Relaxed crystal structures

HfNi4Si2 (P42/mnm), no spin, relaxed in r2SCAN:
{"group": "P4_2/mnm", "cell": {"a": 6.895, "c": 3.631}, "sites": [["Hf", "2a", 0, 0, 0], ["Ni", "8i", 0.1594, 0.588, 0], ["Si", "4f", 0.2808, 0.2808, 0]]}

HfCo4Si2 (P42/mnm), relaxed in r2SCAN:
{"group": "P4_2/mnm", "cell": {"a": 6.831, "c": 3.733}, "sites": [["Hf", "2a", 0, 0, 0], ["Co", "8i", 0.1525, 0.592, 0], ["Si", "4f", 0.2845, 0.2845, 0]]}

Hf3Mo2Si3 (P63/mcm), relaxed in r2SCAN:
{"group": "P6_3/mcm", "cell": {"a": 7.654, "c": 5.204}, "sites": [["Mo", "4d", "1/3", "2/3", 0], ["Hf", "6g", 0.2491, 0, 0.25], ["Si", "6g", 0.6016, 0, 0.25]]}

HfNb2Si (I-4), relaxed in r2SCAN:
{"group": "I-4", "cell": {"a": 10.462, "c": 5.234}, "sites": [["Nb", "8g", 0.0819, 0.1004, 0.2311], ["Hf", "8g", 0.3568, 0.0211, 0.9846], ["Nb", "8g", 0.1863, 0.2145, 0.7515], ["Si", "8g", 0.2861, 0.0327, 0.478]]}

Hf3Co4Si4 (Immm), no spin, relaxed in r2SCAN:
{"group": "Immm", "cell": {"a": 12.518, "b": 6.413, "c": 3.739}, "sites": [["Hf", "2d", 0.5, 0, 0.5], ["Hf", "4e", 0.1278, 0, 0], ["Co", "8n", 0.3242, 0.1994, 0], ["Si", "4f", 0.2164, 0.5, 0], ["Si", "4h", 0, 0.1945, 0.5]]}

HfCu2Si2 (I4/mmm), no spin, relaxed in r2SCAN:
{"group": "I4/mmm", "cell": {"a": 3.711, "c": 10.182}, "sites": [["Hf", "2a", 0, 0, 0], ["Cu", "4d", 0, 0.5, 0.25], ["Si", "4e", 0, 0, 0.3889]]}

TiNi2Si2 (I4/mmm), no spin, relaxed in r2SCAN:
{"group": "I4/mmm", "cell": {"a": 3.592, "c": 9.869}, "sites": [["Ti", "2a", 0, 0, 0], ["Ni", "4d", 0, 0.5, 0.25], ["Si", "4e", 0, 0, 0.3854]]}

HfNbNi4Si4 (P4/mmm), relaxed in r2SCAN:
{"group": "P4/mmm", "cell": {"a": 3.649, "c": 9.798}, "sites": [["Hf", "1a", 0, 0, 0], ["Nb", "1d", 0.5, 0.5, 0.5], ["Ni", "4i", 0, 0.5, 0.2509], ["Si", "2h", 0.5, 0.5, 0.1179], ["Si", "2g", 0, 0, 0.3828]]}
